Relaxed structures from a DFT study of the reaction H2O(g) → OH* + H* (dissociative adsorption; OH goes to the Si atom and H to the Ge atom) at neighbouring atoms of two dimers in one row (bare Si and bare Ge) on clean Si(001)-2×1

They can include metastable forms and reference structures, such as a clean host or a free molecule. Learned potentials proposed many of the starting structures, and made any amorphous part.

A slab (GeH34OSi111), relaxed in r2SCAN+rVV10 with the first 64 atoms held:
147
Lattice="15.3748 0 0 0 15.3748 0 0 0 25" pbc="T T F"
H 1.922 0.789 6
H 5.766 0.789 6
H 9.609 0.789 6
H 13.453 0.789 6
H 1.922 3.055 6
H 5.766 3.055 6
H 9.609 3.055 6
H 13.453 3.055 6
H 1.922 4.633 6
H 5.766 4.633 6
H 9.609 4.633 6
H 13.453 4.633 6
H 1.922 6.899 6
H 5.766 6.899 6
H 9.609 6.899 6
H 13.453 6.899 6
H 1.922 8.476 6
H 5.766 8.476 6
H 9.609 8.476 6
H 13.453 8.476 6
H 1.922 10.742 6
H 5.766 10.742 6
H 9.609 10.742 6
H 13.453 10.742 6
H 1.922 12.32 6
H 5.766 12.32 6
H 9.609 12.32 6
H 13.453 12.32 6
H 1.922 14.586 6
H 5.766 14.586 6
H 9.609 14.586 6
H 13.453 14.586 6
Si 1.922 1.922 6.968
Si 5.766 1.922 6.968
Si 9.609 1.922 6.968
Si 13.453 1.922 6.968
Si 1.922 5.766 6.968
Si 5.766 5.766 6.968
Si 9.609 5.766 6.968
Si 13.453 5.766 6.968
Si 1.922 9.609 6.968
Si 5.766 9.609 6.968
Si 9.609 9.609 6.968
Si 13.453 9.609 6.968
Si 1.922 13.453 6.968
Si 5.766 13.453 6.968
Si 9.609 13.453 6.968
Si 13.453 13.453 6.968
Si 0 1.922 8.327
Si 3.844 1.922 8.327
Si 7.687 1.922 8.327
Si 11.531 1.922 8.327
Si 0 5.766 8.327
Si 3.844 5.766 8.327
Si 7.687 5.766 8.327
Si 11.531 5.766 8.327
Si 0 9.609 8.327
Si 3.844 9.609 8.327
Si 7.687 9.609 8.327
Si 11.531 9.609 8.327
Si 0 13.453 8.327
Si 3.844 13.453 8.327
Si 7.687 13.453 8.327
Si 11.531 13.453 8.327
Si 3.902 0.003 9.677
Si 7.671 0.001 9.686
Si 11.585 0 9.689
Si 15.354 0.001 9.686
Si 3.862 3.842 9.684
Si 7.626 3.845 9.684
Si 11.544 3.842 9.685
Si 15.316 3.841 9.677
Si 3.905 7.686 9.677
Si 7.669 7.688 9.686
Si 11.584 7.69 9.686
Si 15.359 7.687 9.683
Si 3.864 11.532 9.684
Si 7.64 11.528 9.69
Si 11.551 11.529 9.687
Si 15.316 11.533 9.678
Si 1.95 0.001 10.939
Si 1.892 3.843 10.938
Si 9.58 3.848 10.95
Si 1.953 7.687 10.939
Si 1.895 11.532 10.938
Si 9.631 7.696 10.956
Si 9.595 11.511 10.963
Si 9.632 15.369 10.96
Si 5.787 0.012 11.13
Si 13.477 0 11.143
Si 5.737 3.846 11.14
Si 13.431 3.836 11.128
Si 5.785 7.682 11.134
Si 13.479 7.689 11.134
Si 5.744 11.531 11.136
Si 13.434 11.538 11.134
Si 1.92 1.922 12.266
Si 9.601 1.925 12.284
Si 1.926 5.764 12.265
Si 9.584 5.774 12.267
Si 1.926 9.609 12.264
Si 9.607 9.597 12.307
Si 9.635 13.437 12.271
Si 1.921 13.454 12.265
Si 13.453 1.925 12.55
Si 5.771 5.762 12.549
Si 13.478 5.757 12.525
Si 5.755 9.606 12.536
Si 13.473 9.613 12.533
Si 5.748 13.466 12.527
Si 5.764 1.926 12.552
Si 13.451 13.456 12.551
Si 3.735 1.817 13.802
Si 11.428 1.824 13.812
Si 0.106 2.029 13.804
Si 7.782 2.053 13.827
Si 0.114 5.654 13.8
Si 7.804 5.708 13.787
Si 11.45 5.801 13.756
Si 3.743 5.873 13.798
Si 3.739 9.501 13.799
Si 7.774 9.589 13.781
Si 11.458 9.604 13.786
Si 0.114 9.72 13.797
Si 0.106 13.346 13.799
Si 7.782 13.445 13.751
Si 11.422 13.521 13.797
Si 3.735 13.567 13.801
Si 0.989 -0.001 14.536
Si 8.715 0.051 14.538
Si 2.852 3.847 14.534
Si 10.502 3.828 14.541
Si 0.992 7.687 14.53
Si 2.858 11.533 14.532
Si 10.756 7.688 14.939
Si 10.861 11.551 14.936
Si 8.34 7.659 14.989
Ge 8.426 11.527 15.039
Si 10.93 15.365 15.23
Si 3.214 0.004 15.263
Si 0.628 3.843 15.264
Si 8.282 3.883 15.253
Si 3.214 7.687 15.256
Si 0.634 11.533 15.257
O 7.7 7.739 16.513
H 7.867 11.568 16.464
H 7.704 6.926 17.026

A slab (GeH34OSi111), relaxed in r2SCAN+rVV10 with the first 64 atoms held:
147
Lattice="15.3748 0 0 0 15.3748 0 0 0 25" pbc="T T F"
H 1.922 0.789 6
H 5.766 0.789 6
H 9.609 0.789 6
H 13.453 0.789 6
H 1.922 3.055 6
H 5.766 3.055 6
H 9.609 3.055 6
H 13.453 3.055 6
H 1.922 4.633 6
H 5.766 4.633 6
H 9.609 4.633 6
H 13.453 4.633 6
H 1.922 6.899 6
H 5.766 6.899 6
H 9.609 6.899 6
H 13.453 6.899 6
H 1.922 8.476 6
H 5.766 8.476 6
H 9.609 8.476 6
H 13.453 8.476 6
H 1.922 10.742 6
H 5.766 10.742 6
H 9.609 10.742 6
H 13.453 10.742 6
H 1.922 12.32 6
H 5.766 12.32 6
H 9.609 12.32 6
H 13.453 12.32 6
H 1.922 14.586 6
H 5.766 14.586 6
H 9.609 14.586 6
H 13.453 14.586 6
Si 1.922 1.922 6.968
Si 5.766 1.922 6.968
Si 9.609 1.922 6.968
Si 13.453 1.922 6.968
Si 1.922 5.766 6.968
Si 5.766 5.766 6.968
Si 9.609 5.766 6.968
Si 13.453 5.766 6.968
Si 1.922 9.609 6.968
Si 5.766 9.609 6.968
Si 9.609 9.609 6.968
Si 13.453 9.609 6.968
Si 1.922 13.453 6.968
Si 5.766 13.453 6.968
Si 9.609 13.453 6.968
Si 13.453 13.453 6.968
Si 0 1.922 8.327
Si 3.844 1.922 8.327
Si 7.687 1.922 8.327
Si 11.531 1.922 8.327
Si 0 5.766 8.327
Si 3.844 5.766 8.327
Si 7.687 5.766 8.327
Si 11.531 5.766 8.327
Si 0 9.609 8.327
Si 3.844 9.609 8.327
Si 7.687 9.609 8.327
Si 11.531 9.609 8.327
Si 0 13.453 8.327
Si 3.844 13.453 8.327
Si 7.687 13.453 8.327
Si 11.531 13.453 8.327
Si 3.912 -0.001 9.684
Si 11.588 -0.001 9.686
Si 15.359 0 9.686
Si 3.863 3.844 9.687
Si 7.628 3.846 9.686
Si 11.546 3.845 9.687
Si 15.31 3.844 9.683
Si 3.908 7.686 9.682
Si 7.663 7.684 9.681
Si 11.587 7.687 9.681
Si 15.359 7.686 9.682
Si 3.865 11.531 9.684
Si 7.62 11.534 9.679
Si 11.545 11.532 9.681
Si 15.311 11.533 9.676
Si 7.676 15.373 9.692
Si 1.957 0 10.941
Si 1.891 3.843 10.939
Si 1.953 7.686 10.94
Si 9.627 7.685 10.936
Si 1.892 11.531 10.931
Si 9.575 11.541 10.933
Si 9.582 3.848 10.953
Si 9.64 15.361 10.962
Si 13.48 0.004 11.138
Si 5.741 3.843 11.146
Si 13.422 3.845 11.143
Si 5.79 7.689 11.144
Si 13.481 7.68 11.129
Si 5.739 11.532 11.146
Si 13.427 11.536 11.13
Si 5.797 15.369 11.149
Si 9.583 9.612 12.232
Si 1.924 1.922 12.269
Si 9.613 1.922 12.274
Si 1.923 5.764 12.267
Si 9.616 5.774 12.283
Si 1.919 9.613 12.261
Si 1.927 13.448 12.261
Si 9.619 13.438 12.294
Si 13.451 1.924 12.55
Si 13.45 9.605 12.518
Si 13.449 13.457 12.541
Si 5.774 1.92 12.554
Si 5.772 5.766 12.555
Si 13.451 5.768 12.552
Si 5.769 9.61 12.553
Si 5.782 13.448 12.565
Si 11.393 9.532 13.701
Si 3.742 1.817 13.803
Si 11.428 1.822 13.809
Si 0.105 2.03 13.802
Si 7.803 2.023 13.811
Si 0.105 5.656 13.801
Si 7.798 5.657 13.821
Si 3.739 5.873 13.802
Si 11.435 5.893 13.825
Si 3.731 9.513 13.802
Si 0.094 9.712 13.782
Si 7.799 9.719 13.801
Si 0.103 13.349 13.783
Si 7.807 13.331 13.832
Si 11.429 13.538 13.805
Si 3.737 13.552 13.807
Si 0.986 0 14.532
Si 2.855 3.845 14.538
Si 10.546 3.856 14.549
Si 0.984 7.687 14.527
Si 8.681 7.696 14.517
Si 8.693 15.363 14.525
Si 2.835 11.533 14.56
Si 10.718 11.514 14.76
Si 10.914 7.752 15.231
Si 3.208 -0.001 15.253
Si 0.631 3.843 15.261
Si 8.323 3.839 15.266
Si 3.205 7.692 15.251
Si 0.583 11.53 15.254
Si 10.912 15.37 15.253
Ge 8.321 11.509 15.423
H 12.619 11.53 16.396
O 11.677 11.298 16.464
H 11.637 10.355 16.716

A slab (GeH34OSi111), relaxed in r2SCAN+rVV10 with the first 64 atoms held:
147
Lattice="15.3748 0 0 0 15.3748 0 0 0 25" pbc="T T F"
H 1.922 0.789 6
H 5.766 0.789 6
H 9.609 0.789 6
H 13.453 0.789 6
H 1.922 3.055 6
H 5.766 3.055 6
H 9.609 3.055 6
H 13.453 3.055 6
H 1.922 4.633 6
H 5.766 4.633 6
H 9.609 4.633 6
H 13.453 4.633 6
H 1.922 6.899 6
H 5.766 6.899 6
H 9.609 6.899 6
H 13.453 6.899 6
H 1.922 8.476 6
H 5.766 8.476 6
H 9.609 8.476 6
H 13.453 8.476 6
H 1.922 10.742 6
H 5.766 10.742 6
H 9.609 10.742 6
H 13.453 10.742 6
H 1.922 12.32 6
H 5.766 12.32 6
H 9.609 12.32 6
H 13.453 12.32 6
H 1.922 14.586 6
H 5.766 14.586 6
H 9.609 14.586 6
H 13.453 14.586 6
Si 1.922 1.922 6.968
Si 5.766 1.922 6.968
Si 9.609 1.922 6.968
Si 13.453 1.922 6.968
Si 1.922 5.766 6.968
Si 5.766 5.766 6.968
Si 9.609 5.766 6.968
Si 13.453 5.766 6.968
Si 1.922 9.609 6.968
Si 5.766 9.609 6.968
Si 9.609 9.609 6.968
Si 13.453 9.609 6.968
Si 1.922 13.453 6.968
Si 5.766 13.453 6.968
Si 9.609 13.453 6.968
Si 13.453 13.453 6.968
Si 0 1.922 8.327
Si 3.844 1.922 8.327
Si 7.687 1.922 8.327
Si 11.531 1.922 8.327
Si 0 5.766 8.327
Si 3.844 5.766 8.327
Si 7.687 5.766 8.327
Si 11.531 5.766 8.327
Si 0 9.609 8.327
Si 3.844 9.609 8.327
Si 7.687 9.609 8.327
Si 11.531 9.609 8.327
Si 0 13.453 8.327
Si 3.844 13.453 8.327
Si 7.687 13.453 8.327
Si 11.531 13.453 8.327
Si 3.908 0 9.681
Si 15.355 0 9.686
Si 3.859 3.844 9.686
Si 7.627 3.844 9.683
Si 11.545 3.845 9.689
Si 15.306 3.845 9.685
Si 3.908 7.685 9.676
Si 7.676 7.688 9.685
Si 11.596 7.686 9.682
Si 15.356 7.687 9.684
Si 3.861 11.532 9.683
Si 7.628 11.532 9.68
Si 11.556 11.534 9.681
Si 15.311 11.531 9.682
Si 7.673 15.373 9.688
Si 11.587 15.372 9.688
Si 1.952 0.001 10.938
Si 1.887 3.843 10.942
Si 9.579 3.85 10.949
Si 1.953 7.687 10.932
Si 9.646 7.688 10.946
Si 1.891 11.531 10.94
Si 9.589 11.536 10.93
Si 9.635 15.365 10.96
Si 5.794 0 11.14
Si 13.478 0.003 11.143
Si 5.739 3.841 11.138
Si 5.792 7.683 11.13
Si 13.481 7.685 11.142
Si 5.739 11.535 11.133
Si 13.428 11.528 11.144
Si 13.421 3.851 11.151
Si 9.622 9.625 12.247
Si 1.92 1.921 12.268
Si 9.603 1.922 12.271
Si 1.919 5.77 12.263
Si 9.601 5.769 12.28
Si 1.925 9.605 12.261
Si 9.597 13.435 12.288
Si 1.921 13.454 12.265
Si 5.766 1.921 12.548
Si 5.773 5.763 12.543
Si 5.772 9.608 12.524
Si 5.767 13.453 12.548
Si 13.452 13.453 12.548
Si 13.445 1.924 12.554
Si 13.438 5.774 12.567
Si 13.452 9.604 12.551
Si 7.817 9.686 13.729
Si 3.739 1.814 13.8
Si 11.413 1.828 13.806
Si 0.102 2.026 13.803
Si 7.788 2.029 13.807
Si 0.107 5.668 13.808
Si 7.801 5.674 13.796
Si 3.742 5.87 13.786
Si 11.406 5.899 13.829
Si 3.75 9.505 13.783
Si 11.424 9.495 13.803
Si 0.114 9.706 13.803
Si 0.106 13.346 13.801
Si 7.776 13.333 13.825
Si 11.428 13.548 13.81
Si 3.739 13.563 13.798
Si 0.992 -0.001 14.537
Si 2.857 3.844 14.531
Si 10.527 3.863 14.539
Si 2.86 11.531 14.526
Si 10.561 11.517 14.548
Si 8.665 15.367 14.533
Si 1.009 7.686 14.56
Si 8.542 7.696 14.734
Si 10.887 0 15.246
Si 3.217 0 15.261
Si 0.635 3.844 15.252
Si 8.304 3.85 15.254
Si 3.258 7.689 15.255
Si 10.874 7.709 15.302
Si 0.639 11.528 15.251
Ge 8.266 11.481 15.37
H 6.684 7.644 16.412
O 7.635 7.833 16.479
H 7.719 8.743 16.816

A slab (GeH34OSi111), relaxed in r2SCAN+rVV10 with the first 64 atoms held:
147
Lattice="15.3748 0 0 0 15.3748 0 0 0 25" pbc="T T F"
H 1.922 0.789 6
H 5.766 0.789 6
H 9.609 0.789 6
H 13.453 0.789 6
H 1.922 3.055 6
H 5.766 3.055 6
H 9.609 3.055 6
H 13.453 3.055 6
H 1.922 4.633 6
H 5.766 4.633 6
H 9.609 4.633 6
H 13.453 4.633 6
H 1.922 6.899 6
H 5.766 6.899 6
H 9.609 6.899 6
H 13.453 6.899 6
H 1.922 8.476 6
H 5.766 8.476 6
H 9.609 8.476 6
H 13.453 8.476 6
H 1.922 10.742 6
H 5.766 10.742 6
H 9.609 10.742 6
H 13.453 10.742 6
H 1.922 12.32 6
H 5.766 12.32 6
H 9.609 12.32 6
H 13.453 12.32 6
H 1.922 14.586 6
H 5.766 14.586 6
H 9.609 14.586 6
H 13.453 14.586 6
Si 1.922 1.922 6.968
Si 5.766 1.922 6.968
Si 9.609 1.922 6.968
Si 13.453 1.922 6.968
Si 1.922 5.766 6.968
Si 5.766 5.766 6.968
Si 9.609 5.766 6.968
Si 13.453 5.766 6.968
Si 1.922 9.609 6.968
Si 5.766 9.609 6.968
Si 9.609 9.609 6.968
Si 13.453 9.609 6.968
Si 1.922 13.453 6.968
Si 5.766 13.453 6.968
Si 9.609 13.453 6.968
Si 13.453 13.453 6.968
Si 0 1.922 8.327
Si 3.844 1.922 8.327
Si 7.687 1.922 8.327
Si 11.531 1.922 8.327
Si 0 5.766 8.327
Si 3.844 5.766 8.327
Si 7.687 5.766 8.327
Si 11.531 5.766 8.327
Si 0 9.609 8.327
Si 3.844 9.609 8.327
Si 7.687 9.609 8.327
Si 11.531 9.609 8.327
Si 0 13.453 8.327
Si 3.844 13.453 8.327
Si 7.687 13.453 8.327
Si 11.531 13.453 8.327
Si 3.908 0 9.682
Si 15.356 0 9.685
Si 3.861 3.844 9.687
Si 7.625 3.845 9.685
Si 11.542 3.844 9.688
Si 15.308 3.844 9.682
Si 3.908 7.685 9.678
Si 7.674 7.688 9.687
Si 11.596 7.686 9.681
Si 15.359 7.687 9.684
Si 3.86 11.532 9.682
Si 7.626 11.531 9.68
Si 11.556 11.535 9.678
Si 15.313 11.532 9.68
Si 7.672 15.373 9.689
Si 11.586 15.372 9.689
Si 1.952 0.001 10.938
Si 1.888 3.844 10.94
Si 1.955 7.686 10.938
Si 9.645 7.687 10.946
Si 1.891 11.531 10.938
Si 9.59 11.538 10.926
Si 9.576 3.853 10.952
Si 9.633 15.366 10.962
Si 5.793 0.002 11.142
Si 13.478 0.001 11.142
Si 5.738 3.847 11.145
Si 13.421 3.844 11.143
Si 5.791 7.681 11.135
Si 13.483 7.684 11.138
Si 5.736 11.533 11.135
Si 13.428 11.531 11.137
Si 9.624 9.627 12.242
Si 1.919 1.922 12.267
Si 9.6 1.924 12.274
Si 1.919 5.766 12.267
Si 9.593 5.771 12.285
Si 1.924 9.608 12.264
Si 9.593 13.434 12.288
Si 1.919 13.453 12.263
Si 5.763 9.606 12.528
Si 13.456 9.608 12.539
Si 5.761 13.452 12.548
Si 13.452 13.451 12.547
Si 5.764 1.924 12.552
Si 13.447 1.921 12.552
Si 5.771 5.767 12.559
Si 13.446 5.765 12.551
Si 7.815 9.691 13.72
Si 3.735 1.817 13.801
Si 11.417 1.819 13.805
Si 0.102 2.027 13.803
Si 7.787 2.032 13.814
Si 0.102 5.658 13.802
Si 7.8 5.686 13.819
Si 3.737 5.874 13.8
Si 11.419 5.878 13.807
Si 3.743 9.501 13.796
Si 11.434 9.496 13.793
Si 0.107 9.712 13.796
Si 0.105 13.345 13.801
Si 7.771 13.336 13.825
Si 11.427 13.541 13.809
Si 3.734 13.562 13.799
Si 0.991 0 14.535
Si 2.85 3.846 14.535
Si 10.532 3.852 14.535
Si 0.99 7.685 14.538
Si 2.853 11.53 14.527
Si 10.561 11.511 14.548
Si 8.66 15.369 14.538
Si 8.563 7.714 14.728
Si 10.884 15.368 15.244
Si 3.215 0.001 15.26
Si 0.627 3.843 15.259
Si 8.314 3.853 15.261
Si 3.217 7.689 15.26
Si 10.894 7.693 15.259
Si 0.631 11.527 15.255
Ge 8.265 11.482 15.364
O 7.854 8.008 16.534
H 7.687 8.969 16.626
H 8.557 7.786 17.169
